Relaxed structures from a DFT study of an N vacancy near the interface of Al2O3 on Al0.25Ga0.75N(0001)

They can include metastable forms and reference structures, such as a clean host or a free molecule. Learned potentials proposed many of the starting structures, and made any amorphous part.

A periodic cell (Al71Ga56H4N74O79, charge -1), relaxed in HSE06:
284
Lattice="11.4785 0 0 -0.4415 11.47 0 -0.3357 -0.4538 23.5157" pbc="T T T"
N 3.492 0.902 0.006
N 5.582 3.189 0.025
N 2.531 4.02 0.105
N 10.943 4.806 0.103
N 7.841 5.508 0.068
N 0.799 10.114 0.063
N 0.355 1.699 0.194
N 8.725 2.41 0.157
N 4.712 6.314 0.189
N 6.919 8.613 0.189
N 6.536 0.181 0.324
N 1.735 7.111 0.262
N 10.039 7.86 0.325
N 3.947 9.351 0.254
N 9.113 10.939 0.335
Al 5.17 1.474 0.733
Ga 2.181 2.197 0.716
Ga 7.351 3.731 0.696
Ga 4.331 4.485 0.744
Ga 10.479 3.019 0.761
Ga 1.214 5.284 0.776
Ga 9.571 6.014 0.811
Ga 6.538 6.781 0.781
Al 3.486 7.594 0.843
Ga 2.564 10.647 0.767
Ga 10.956 11.364 0.821
Al 8.281 0.735 0.898
Ga 0.353 8.375 0.854
Ga 8.667 9.11 0.907
Al 5.663 9.856 0.871
N 5.163 1.414 2.671
N 2.156 2.203 2.674
N 10.521 2.984 2.709
N 7.404 3.737 2.692
N 4.346 4.518 2.684
N 1.219 5.345 2.713
N 6.527 6.821 2.731
N 3.395 7.585 2.725
N 2.545 10.699 2.721
N 8.235 0.702 2.774
N 9.608 6.03 2.763
N 0.386 8.335 2.789
N 8.724 9.112 2.82
N 5.656 9.914 2.753
N 10.947 11.401 2.758
Ga 5.637 3.208 3.324
Ga 2.559 4.031 3.267
Ga 4.753 6.308 3.344
Al 6.489 0.209 3.359
Al 3.427 0.969 3.358
Ga 0.39 1.727 3.384
Ga 8.746 2.492 3.375
Ga 10.952 4.762 3.378
Ga 7.828 5.517 3.361
Al 1.676 7.071 3.366
Ga 10.066 7.823 3.388
Ga 6.949 8.601 3.412
Ga 3.859 9.394 3.354
Ga 0.804 10.142 3.407
Ga 9.164 10.913 3.408
N 2.581 4.127 5.154
N 6.501 0.207 5.261
N 3.372 0.942 5.261
N 0.357 1.75 5.33
N 8.804 2.487 5.337
N 5.647 3.222 5.279
N 10.93 4.713 5.338
N 7.81 5.551 5.314
N 4.809 6.359 5.295
N 1.656 7.08 5.261
N 10.029 7.846 5.337
N 3.829 9.418 5.297
N 0.815 10.147 5.344
N 6.986 8.584 5.359
N 9.171 10.857 5.356
Ga 8.273 0.692 5.938
Ga 5.117 1.447 5.941
Ga 7.416 3.733 5.924
Ga 4.329 4.542 5.853
Ga 1.233 5.284 5.913
Ga 9.607 6.026 5.921
Al 6.535 6.824 5.909
Ga 3.425 7.608 5.908
Ga 0.342 8.351 5.941
Al 8.733 9.099 5.935
Ga 5.619 9.889 5.921
Al 2.536 10.675 5.937
Ga -0.078 -0.044 5.969
Al 10.548 2.951 5.976
Ga 2.151 2.404 6.065
N 4.3 4.513 7.799
N 6.536 6.802 7.797
N 8.737 9.076 7.83
N 2.545 10.557 7.826
N -0.099 -0.105 7.924
N 8.246 0.697 7.898
N 5.027 1.435 7.896
N 10.576 2.841 7.901
N 7.442 3.673 7.877
N 1.242 5.239 7.895
N 9.615 5.98 7.864
N 3.431 7.614 7.863
N 0.332 8.296 7.89
N 5.57 9.871 7.87
Al 2.568 3.92 8.288
Ga 5.6 3.204 8.43
Ga 4.757 6.295 8.402
Ga 6.946 8.612 8.438
Ga 6.426 0.205 8.507
Al 8.771 2.424 8.467
Ga 10.921 4.686 8.495
Ga 7.834 5.502 8.462
Ga 1.678 7.044 8.497
Ga 10.048 7.769 8.499
Al 3.84 9.372 8.472
Ga 0.797 10.072 8.545
Ga 9.157 10.865 8.5
Ga 3.098 0.914 8.617
Al 0.411 1.548 8.663
N 2.627 3.908 10.281
N 4.757 6.247 10.325
N 8.765 2.453 10.351
N 5.596 3.239 10.375
N 7.803 5.516 10.414
N 6.923 8.671 10.376
N 3.844 9.379 10.377
N 6.461 0.181 10.471
N 10.868 4.672 10.472
N 1.689 6.992 10.476
N 10.05 7.733 10.451
N 0.841 10.012 10.525
N 9.2 10.851 10.453
N 3.397 0.824 10.617
N 0.253 1.633 10.599
Ga 1.241 5.147 10.845
Ga 7.39 3.696 10.907
Al 4.354 4.519 10.939
Ga 5.126 1.481 11.047
Ga 2.078 2.168 11.043
Ga 6.489 6.838 10.951
Ga 3.488 7.563 10.964
Ga 8.733 9.078 10.995
Al 5.582 9.886 10.985
Ga 8.275 0.665 11.052
Al 10.437 2.914 11.061
Ga 0.333 8.22 11.136
Ga 9.533 5.984 11.161
Al 2.548 10.55 11.161
Ga -0.522 11.242 11.216
H 8.315 0.711 12.594
O 4.702 4.73 12.72
O 1.163 4.969 12.695
O 6.592 7.314 12.722
O 5.326 9.874 12.731
O 7.337 3.377 12.754
O 3.87 7.448 12.774
O 9.059 8.936 12.822
O 4.765 2.01 12.881
O 10.396 2.984 12.888
O 1.891 2.429 12.992
O 9.004 6.096 13.008
O 0.23 7.853 13.046
O -0.255 10.692 13.018
O 2.573 10.71 12.968
Al 8.148 7.623 13.548
Al 5.693 3.385 13.619
Al 0.527 3.538 13.651
Al 5.313 8.257 13.687
Al 8.753 2.847 13.754
Al 3.984 6 13.788
Al 0.84 6.349 13.759
Al 4.17 10.698 13.842
Al 10.565 9.163 13.948
Al 3.335 2.161 13.983
Al 1.139 11.122 14.202
O 8.69 1.272 14.627
O -0.36 5.358 14.597
O 2.403 6.149 14.646
O 6.963 8.536 14.75
O 5.548 0.366 14.824
O 4.152 3.547 14.849
Al 9.338 5.697 14.79
O 5.101 6.739 14.909
O 4.256 9.271 14.877
O 3.103 0.699 15.01
O 9.597 7.594 14.99
O 0.444 0.781 15.068
O 6.692 2.904 15.085
O 9.028 3.948 15.061
O 0.746 9.627 15.142
O 9.473 10.18 15.118
Al 10.169 0.431 15.255
Al 7.043 1.073 15.428
O 0.836 3.341 15.394
O 7.527 5.841 15.532
Al 8.002 9.524 15.831
Al 6.504 7.218 16.001
Al 7.506 4.13 16.183
Al -0.118 4.73 16.32
Al 4.511 0.746 16.351
Al 2.356 6.334 16.414
O 7.271 10.994 16.402
Al 0.552 1.919 16.549
Al 4.362 3.859 16.59
Al 4.028 9.015 16.565
O 2.513 8.084 16.739
O 10.311 1.277 16.774
O 9.75 5.687 16.82
Al 0.988 9.092 16.783
O 0.75 6.113 16.888
Al 9.64 7.466 16.908
O 6.155 1.324 17.03
O 7.983 8.162 16.978
O 3.828 2.266 17.143
O 5.939 4.415 17.238
O 5.309 7.929 17.222
O 3.279 5.113 17.294
O 10.805 8.764 17.31
O 3.951 10.651 17.297
O -0.207 3.404 17.549
O 8.493 3.699 17.672
Al 7.169 0.276 17.921
Al 9.616 2.38 17.946
O 1.505 1.324 17.994
O 1.563 9.801 18.365
O 8.491 1.097 18.64
Al 9.083 5.241 18.558
Al 3.28 2.242 18.823
O 9.722 7.109 18.864
Al 5.067 7.586 18.948
Al 10.278 9.208 18.98
Al 1.521 -0.083 19.097
Al 5.892 4.55 19.06
O 5.901 10.705 19.085
O 2.107 3.592 19.213
Al 2.925 5.224 19.239
O 8.682 10.018 19.214
Al 4.082 10.57 19.21
O -0.635 10.922 19.185
Al 0.277 3.361 19.33
O 4.65 5.925 19.308
O 3.739 8.733 19.257
O 1.683 6.567 19.364
O 3.398 0.527 19.462
O 10.553 2.061 19.479
O 4.791 3.199 19.535
O 10.644 4.84 19.495
Al 1.941 8.369 19.531
Al 9.843 0.391 19.565
O 7.531 5.126 19.576
Al -0.188 6.573 19.691
Al 7.108 9.61 19.729
O 6.49 8.022 19.811
O 0.114 8.428 19.96
O 1.583 -0.338 21.013
O 6.713 2.006 21.217
O 0.542 3.532 21.211
O 3.044 5.045 21.165
O 3.979 10.536 21.182
O 9.282 0.532 21.289
O 2.045 8.6 21.346
O 3.4 2.208 21.415
Al 5.227 2.86 21.43
O 5.79 4.688 21.417
Al 3.18 0.382 21.548
O 8.925 3.77 21.472
Al 7.585 5.053 21.521
O 10.8 6.29 21.451
O 7.232 9.684 21.498
O 8.008 6.853 21.608
O 4.816 7.574 21.593
O 10.016 9.206 21.623
Al 0.47 9.532 21.634
Al 2.236 3.563 21.741
Al 10.583 4.467 21.706
Al 8.325 2.044 21.78
Al 4.464 5.825 21.84
Al 6.618 8.004 21.764
Al 3.665 8.936 21.908
Al 9.621 7.467 22.017
Al 8.742 10.404 22.034
H 0.004 1.22 22.691
H 6.233 -0.291 22.816
H 1.373 6.697 22.759

A periodic cell (Al71Ga56H4N74O79, charge -1), relaxed in HSE06:
284
Lattice="11.4785 0 0 -0.4415 11.47 0 -0.3357 -0.4538 23.5157" pbc="T T T"
N 3.504 0.873 0.003
N 5.587 3.176 0.027
N 2.537 3.989 0.114
N 10.961 4.786 0.125
N 7.851 5.487 0.071
N 0.803 10.078 0.053
N 0.367 1.673 0.197
N 8.737 2.392 0.156
N 4.72 6.278 0.206
N 6.933 8.581 0.185
N 3.963 9.313 0.242
N 6.556 0.149 0.302
N 1.744 7.069 0.286
N 10.048 7.835 0.325
N 9.128 10.912 0.323
Al 5.197 1.448 0.703
Ga 2.194 2.167 0.719
Ga 7.359 3.711 0.692
Ga 2.574 10.602 0.736
Ga 10.492 2.994 0.766
Ga 4.325 4.451 0.771
Ga 1.234 5.24 0.82
Ga 9.58 5.992 0.816
Ga 6.546 6.754 0.788
Ga 10.968 11.334 0.813
Al 8.299 0.708 0.882
Al 3.497 7.56 0.85
Ga 0.364 8.341 0.856
Ga 8.678 9.086 0.905
Al 5.678 9.824 0.857
N 5.211 1.384 2.629
N 2.178 2.144 2.683
N 10.538 2.954 2.717
N 7.411 3.716 2.686
N 4.318 4.47 2.727
N 6.527 6.784 2.742
N 3.409 7.536 2.733
N 5.674 9.875 2.739
N 2.559 10.629 2.679
N 8.265 0.67 2.755
N 1.254 5.279 2.769
N 9.62 6.003 2.767
N 0.402 8.291 2.794
N 8.738 9.084 2.82
N 10.966 11.368 2.753
Al 6.525 0.168 3.327
Al 3.485 0.89 3.269
Ga 5.648 3.18 3.317
Ga 3.88 9.345 3.338
Ga 0.404 1.69 3.387
Ga 8.751 2.464 3.359
Ga 2.558 3.937 3.372
Ga 10.959 4.735 3.394
Ga 7.84 5.491 3.367
Ga 4.756 6.258 3.367
Al 1.692 7.026 3.382
Ga 10.079 7.795 3.393
Ga 6.965 8.566 3.412
Ga 0.821 10.105 3.395
Ga 9.187 10.884 3.409
N 3.521 0.788 5.121
N 6.57 0.153 5.222
N 0.379 1.731 5.347
N 8.801 2.47 5.311
N 5.653 3.205 5.271
N 2.541 3.914 5.322
N 10.931 4.703 5.346
N 7.819 5.535 5.317
N 4.795 6.276 5.325
N 1.67 7.016 5.277
N 10.045 7.831 5.34
N 3.865 9.338 5.282
N 0.837 10.12 5.335
N 7.006 8.544 5.36
N 9.212 10.839 5.361
Ga 8.313 0.673 5.93
Ga 5.215 1.401 5.862
Ga 7.42 3.723 5.921
Ga 4.296 4.464 5.927
Ga 9.611 6.02 5.936
Al 6.528 6.788 5.919
Ga 3.435 7.553 5.923
Ga 0.359 8.324 5.943
Al 8.752 9.088 5.94
Ga 5.646 9.855 5.902
Al 2.583 10.596 5.885
Ga -0.045 -0.053 5.999
Ga 2.257 2.049 6.029
Al 10.53 2.951 5.961
Ga 1.234 5.224 5.963
N 5.202 1.441 7.811
N 6.503 6.799 7.805
N 8.758 9.126 7.835
N 5.588 9.872 7.847
N 2.574 10.57 7.784
N 8.289 0.711 7.886
N 10.428 2.943 7.857
N 7.398 3.715 7.873
N 4.158 4.447 7.87
N 1.209 5.288 7.928
N 9.599 6.032 7.877
N 3.427 7.617 7.875
N 0.334 8.358 7.891
N -0.011 0.063 7.96
Ga 3.314 1.007 8.224
Ga 5.579 3.236 8.428
Ga 4.715 6.264 8.424
Ga 6.957 8.622 8.431
Ga 6.499 0.189 8.486
Al 8.71 2.464 8.462
Ga 10.893 4.728 8.52
Ga 7.824 5.53 8.471
Ga 1.661 7.087 8.511
Ga 10.052 7.812 8.509
Al 3.858 9.382 8.455
Ga 0.813 10.146 8.53
Ga 9.226 10.931 8.507
Al 2.377 3.927 8.595
Al 0.338 1.878 8.664
N 3.311 0.943 10.328
N 4.753 6.303 10.345
N 6.43 0.221 10.446
N 8.739 2.487 10.351
N 5.578 3.297 10.37
N 7.789 5.555 10.424
N 6.919 8.715 10.368
N 3.835 9.435 10.353
N 2.65 4.06 10.494
N 10.842 4.717 10.502
N 1.666 7.054 10.496
N 10.044 7.78 10.46
N 0.823 10.073 10.5
N 9.186 10.896 10.451
N 0.214 1.676 10.613
Ga 5.062 1.53 10.944
Ga 7.374 3.732 10.914
Ga 1.196 5.231 10.934
Ga 2.035 2.265 10.969
Al 4.376 4.594 11.013
Ga 6.484 6.89 10.952
Ga 3.471 7.622 10.966
Ga 8.725 9.125 10.99
Al 5.57 9.928 10.975
Al 2.531 10.661 11.039
Ga 8.247 0.701 11.053
Al 10.404 2.956 11.084
Ga 0.323 8.29 11.146
Ga -0.096 -0.168 11.207
Ga 9.514 6.033 11.177
H 8.267 0.71 12.595
O 6.576 7.377 12.722
O 5.312 9.927 12.72
O 4.736 2.015 12.806
O 7.326 3.393 12.753
O 4.744 4.781 12.784
O 1.081 4.981 12.763
O 3.854 7.5 12.774
O 9.047 8.983 12.821
O 10.372 3.001 12.907
O 2.583 10.848 12.85
O 1.878 2.405 12.978
O 8.976 6.144 13.02
O -0.257 10.716 13.006
O 0.214 7.889 13.058
Al 5.683 3.376 13.616
Al 0.532 3.485 13.64
Al 8.13 7.678 13.55
Al 5.298 8.323 13.684
Al 8.73 2.884 13.777
Al 3.98 6.067 13.799
Al 0.806 6.382 13.801
Al 4.141 10.77 13.812
Al 3.335 2.132 13.941
Al 10.556 9.204 13.939
Al 1.133 11.16 14.172
O 8.696 1.299 14.627
O -0.403 5.481 14.681
O 2.393 6.174 14.658
O 5.551 0.413 14.806
O 4.157 3.477 14.844
Al 9.302 5.749 14.804
O 6.947 8.586 14.757
O 5.084 6.813 14.917
O 4.213 9.336 14.851
O 3.118 0.662 14.971
O 9.537 7.647 15.008
O 0.446 0.825 15.053
O 6.71 2.918 15.077
O 9.02 3.994 15.073
O 0.758 9.67 15.135
O 9.481 10.215 15.117
Al 10.174 0.464 15.248
Al 7.051 1.089 15.43
O 0.791 3.377 15.389
O 7.499 5.869 15.555
Al 8.014 9.549 15.831
Al 6.493 7.263 16.004
Al 7.497 4.15 16.192
Al 4.519 0.749 16.343
Al -0.151 4.761 16.337
Al 2.34 6.332 16.432
O 7.275 11.018 16.398
Al 4.011 9.028 16.537
Al 0.54 1.946 16.555
Al 4.353 3.838 16.581
O 2.499 8.091 16.732
O 10.311 1.285 16.779
Al 0.985 9.121 16.777
O 9.717 5.722 16.863
Al 9.614 7.497 16.928
O 6.154 1.334 17.03
O 0.752 6.096 16.961
O 7.963 8.203 16.999
O 3.813 2.249 17.14
O 5.927 4.396 17.234
O 5.293 7.957 17.22
O 3.281 5.102 17.281
O 10.805 8.777 17.309
O 3.952 10.656 17.291
O -0.22 3.414 17.555
O 8.488 3.702 17.675
Al 7.167 0.284 17.921
O 1.496 1.328 17.997
Al 9.61 2.385 17.953
O 1.57 9.808 18.363
O 8.488 1.101 18.646
Al 9.073 5.246 18.57
Al 3.269 2.234 18.82
O 9.723 7.152 18.898
Al 5.063 7.584 18.941
Al 10.273 9.192 18.996
Al 1.516 -0.085 19.099
Al 5.887 4.541 19.054
O 5.901 10.704 19.08
O 2.104 3.59 19.212
Al 2.929 5.217 19.242
O 8.681 10.023 19.221
Al 4.081 10.567 19.203
O -0.635 10.915 19.191
Al 0.271 3.367 19.333
O 4.651 5.918 19.294
O 3.742 8.731 19.266
O 1.7 6.564 19.382
O 3.394 0.522 19.465
O 10.551 2.062 19.483
O 4.787 3.19 19.534
O 10.639 4.851 19.494
Al 1.95 8.367 19.53
Al 9.843 0.386 19.563
O 7.525 5.118 19.579
Al -0.175 6.574 19.69
Al 7.104 9.602 19.721
O 6.49 8.012 19.804
O 0.134 8.429 19.961
O 1.585 -0.35 21.016
O 6.722 2.008 21.221
O 0.547 3.531 21.214
O 3.053 5.028 21.173
O 3.987 10.525 21.18
O 9.287 0.52 21.29
O 2.056 8.589 21.348
O 3.403 2.194 21.42
Al 5.229 2.852 21.427
O 5.794 4.676 21.421
Al 3.184 0.366 21.543
O 8.939 3.765 21.48
Al 7.59 5.037 21.523
O 10.821 6.282 21.459
O 7.231 9.667 21.493
O 8.018 6.833 21.604
O 4.827 7.546 21.594
O 10.017 9.185 21.609
Al 0.478 9.51 21.625
Al 2.241 3.549 21.749
Al 10.596 4.463 21.727
Al 8.337 2.035 21.779
Al 6.627 7.982 21.756
Al 4.47 5.803 21.858
Al 3.679 8.915 21.895
Al 9.629 7.449 22.014
Al 8.746 10.384 22.02
H 0.017 1.196 22.694
H 6.261 -0.337 22.795
H 1.375 6.633 22.783

A periodic cell (Al71Ga56H4N74O79, charge -2, net moment 1 μB), relaxed in HSE06:
284
Lattice="11.4785 0 0 -0.4415 11.47 0 -0.3357 -0.4538 23.5157" pbc="T T T"
N 5.58 3.187 0.013
N 8.722 2.407 0.146
N 2.53 4.016 0.098
N 10.944 4.808 0.094
N 7.842 5.506 0.063
N 0.8 10.107 0.051
N 0.353 1.696 0.18
N 4.714 6.31 0.186
N 6.922 8.608 0.186
N 6.538 0.175 0.313
N 1.738 7.108 0.259
N 10.041 7.859 0.318
N 3.953 9.345 0.25
N 9.114 10.934 0.322
Al 5.174 1.47 0.725
Ga 2.181 2.192 0.71
Ga 10.477 3.02 0.748
Ga 7.349 3.729 0.694
Ga 4.328 4.48 0.744
Ga 1.215 5.28 0.777
Ga 9.572 6.014 0.81
Ga 6.537 6.777 0.786
Al 3.489 7.588 0.847
Ga 2.566 10.639 0.761
Ga 10.957 11.357 0.808
Al 8.283 0.73 0.889
Ga 0.356 8.371 0.855
Ga 8.669 9.107 0.907
Al 5.667 9.851 0.871
N 5.171 1.41 2.655
N 2.156 2.192 2.66
N 10.513 2.988 2.687
N 7.397 3.738 2.681
N 4.339 4.51 2.679
N 1.22 5.339 2.709
N 6.522 6.816 2.733
N 3.398 7.576 2.726
N 5.659 9.906 2.749
N 2.548 10.686 2.706
N 10.949 11.388 2.738
N 8.24 0.695 2.761
N 9.605 6.031 2.756
N 0.389 8.33 2.786
N 8.725 9.108 2.818
Al 3.435 0.957 3.345
Ga 5.632 3.205 3.326
Ga 2.554 4.017 3.279
Al 6.495 0.202 3.353
Ga 0.378 1.722 3.359
Ga 8.739 2.49 3.363
Ga 10.95 4.761 3.377
Ga 7.828 5.514 3.365
Ga 4.749 6.293 3.36
Al 1.677 7.063 3.373
Ga 10.069 7.821 3.393
Ga 6.952 8.594 3.419
Ga 3.861 9.386 3.359
Ga 0.809 10.14 3.408
Ga 9.171 10.91 3.41
N 6.517 0.193 5.247
N 3.4 0.914 5.225
N 2.563 4.099 5.159
N 0.311 1.748 5.278
N 8.781 2.491 5.311
N 5.637 3.22 5.273
N 10.924 4.72 5.325
N 7.809 5.551 5.313
N 4.801 6.333 5.308
N 1.656 7.073 5.263
N 10.036 7.849 5.337
N 3.837 9.402 5.298
N 0.824 10.151 5.342
N 6.993 8.573 5.363
N 9.183 10.855 5.355
Ga 8.283 0.694 5.933
Ga 5.131 1.435 5.929
Ga 7.402 3.733 5.927
Ga 4.293 4.509 5.885
Ga 1.234 5.268 5.935
Ga 9.609 6.029 5.929
Al 6.528 6.812 5.918
Ga 3.424 7.596 5.919
Ga 0.352 8.357 5.95
Al 8.742 9.102 5.941
Ga 5.626 9.884 5.922
Al 2.552 10.676 5.939
Ga -0.063 -0.024 5.973
Al 10.522 2.961 5.957
Ga 2.105 2.355 6.075
N 4.21 4.447 7.825
N 6.519 6.791 7.804
N 8.761 9.107 7.834
N 2.581 10.572 7.827
N -0.018 0.01 7.93
N 8.282 0.698 7.889
N 5.134 1.415 7.875
N 10.471 2.892 7.856
N 7.412 3.69 7.878
N 1.234 5.266 7.9
N 9.614 6.004 7.868
N 3.437 7.608 7.871
N 0.345 8.339 7.898
N 5.59 9.863 7.868
Ga 5.578 3.203 8.438
Al 2.421 3.778 8.378
Ga 4.724 6.246 8.405
Ga 6.962 8.609 8.434
Ga 6.484 0.189 8.505
Al 8.743 2.443 8.459
Ga 10.929 4.686 8.49
Ga 7.836 5.508 8.462
Ga 1.675 7.051 8.501
Ga 10.064 7.788 8.498
Al 3.856 9.368 8.474
Ga 0.829 10.129 8.544
Ga 9.228 10.914 8.492
Ga 3.228 0.972 8.575
Al 0.46 1.769 8.617
N 4.77 6.247 10.331
N 8.771 2.46 10.35
N 5.609 3.241 10.389
N 2.658 3.952 10.378
N 7.811 5.523 10.418
N 6.94 8.674 10.374
N 3.861 9.371 10.38
N 9.226 10.86 10.441
N 6.493 0.176 10.473
N 10.869 4.683 10.479
N 1.69 6.998 10.49
N 10.063 7.745 10.453
N 0.859 10.028 10.526
N 3.443 0.808 10.633
N 0.264 1.64 10.6
Ga 7.401 3.701 10.909
Ga 1.243 5.149 10.871
Ga 6.497 6.845 10.943
Ga 8.302 0.668 11.048
Ga 2.107 2.167 10.963
Al 4.371 4.526 10.966
Ga 3.494 7.558 10.962
Ga 8.75 9.093 10.978
Al 5.596 9.887 10.985
Ga 5.156 1.476 11.054
Al 10.451 2.918 11.052
Ga 0.345 8.238 11.132
Ga -0.057 -0.199 11.202
Ga 9.543 5.994 11.156
Al 2.57 10.553 11.159
H 8.351 0.707 12.592
O 4.738 4.745 12.748
O 1.122 4.953 12.73
O 6.587 7.327 12.72
O 5.328 9.877 12.733
O 7.363 3.392 12.765
O 3.865 7.446 12.78
O 9.057 8.959 12.816
O 4.81 2.013 12.895
O 10.412 2.977 12.892
O 1.922 2.391 12.993
O 8.999 6.12 13.01
O -0.249 10.702 13.018
O 2.576 10.701 12.975
O 0.228 7.866 13.051
Al 8.143 7.649 13.537
Al 5.718 3.398 13.624
Al 0.573 3.46 13.619
Al 5.306 8.261 13.683
Al 8.779 2.866 13.757
Al 3.983 6.003 13.8
Al 0.827 6.353 13.767
Al 4.172 10.703 13.843
Al 10.566 9.183 13.93
Al 3.37 2.15 13.969
Al 1.148 11.13 14.191
O 8.701 1.292 14.632
O -0.381 5.469 14.666
O 2.396 6.151 14.659
O 5.564 0.361 14.829
Al 9.323 5.73 14.788
O 6.956 8.548 14.751
O 4.158 3.541 14.856
O 5.098 6.749 14.917
O 4.25 9.274 14.878
O 3.126 0.695 15.009
O 9.551 7.628 15.003
O 0.455 0.8 15.061
O 6.702 2.914 15.099
O 9.042 3.972 15.068
O 9.48 10.195 15.112
Al 10.18 0.443 15.246
O 0.753 9.647 15.151
Al 7.053 1.082 15.428
O 0.798 3.362 15.38
O 7.52 5.849 15.547
Al 8.012 9.528 15.821
Al 6.499 7.231 16
Al 7.514 4.139 16.191
Al 4.52 0.744 16.349
Al -0.139 4.746 16.322
Al 2.343 6.322 16.428
O 7.284 11.001 16.398
Al 0.549 1.933 16.543
Al 4.371 3.855 16.592
Al 4.019 9.009 16.562
O 2.502 8.077 16.745
O 10.317 1.275 16.774
Al 0.987 9.104 16.785
O 9.732 5.71 16.858
Al 9.62 7.484 16.916
O 6.16 1.323 17.033
O 0.761 6.073 16.968
O 7.968 8.185 16.994
O 3.834 2.262 17.147
O 5.944 4.412 17.248
O 5.302 7.931 17.224
O 3.293 5.112 17.298
O 10.807 8.763 17.314
O 3.954 10.648 17.296
O -0.215 3.406 17.548
O 8.497 3.698 17.678
Al 7.177 0.273 17.916
Al 9.621 2.38 17.944
O 1.503 1.328 17.991
O 1.571 9.807 18.364
O 8.495 1.098 18.639
Al 9.08 5.246 18.566
Al 3.283 2.243 18.823
O 9.724 7.142 18.893
Al 5.069 7.586 18.948
Al 10.273 9.192 18.992
Al 1.519 -0.081 19.093
Al 5.894 4.551 19.066
O 5.905 10.704 19.079
O 2.107 3.593 19.209
Al 2.93 5.223 19.237
O 8.682 10.022 19.215
Al 4.085 10.572 19.204
O -0.633 10.915 19.184
Al 0.277 3.365 19.325
O 4.653 5.926 19.312
O 3.744 8.735 19.257
O 1.699 6.571 19.385
O 3.4 0.527 19.458
O 10.558 2.059 19.478
O 4.79 3.201 19.537
O 10.643 4.847 19.497
Al 1.951 8.373 19.532
Al 9.846 0.388 19.56
O 7.532 5.13 19.579
Al -0.175 6.577 19.686
Al 7.109 9.605 19.722
O 6.494 8.017 19.807
O 0.131 8.433 19.962
O 1.585 -0.337 21.008
O 6.714 2.008 21.206
O 0.543 3.535 21.204
O 3.05 5.038 21.164
O 3.985 10.538 21.177
O 9.282 0.531 21.283
O 2.056 8.606 21.346
O 3.397 2.205 21.408
Al 5.227 2.859 21.431
O 5.793 4.688 21.413
O 10.81 6.293 21.449
Al 3.181 0.38 21.545
O 8.927 3.771 21.466
Al 7.587 5.053 21.526
O 7.229 9.682 21.491
O 8.013 6.852 21.606
O 4.821 7.572 21.589
O 10.014 9.204 21.607
Al 0.477 9.529 21.627
Al 2.236 3.561 21.739
Al 10.586 4.471 21.701
Al 8.324 2.043 21.772
Al 4.467 5.823 21.84
Al 6.621 8.001 21.764
Al 3.674 8.937 21.908
Al 9.626 7.466 22.011
Al 8.741 10.401 22.024
H 0.004 1.216 22.677
H 6.235 -0.303 22.806
H 1.377 6.694 22.757
N 3.158 0.442 23.513
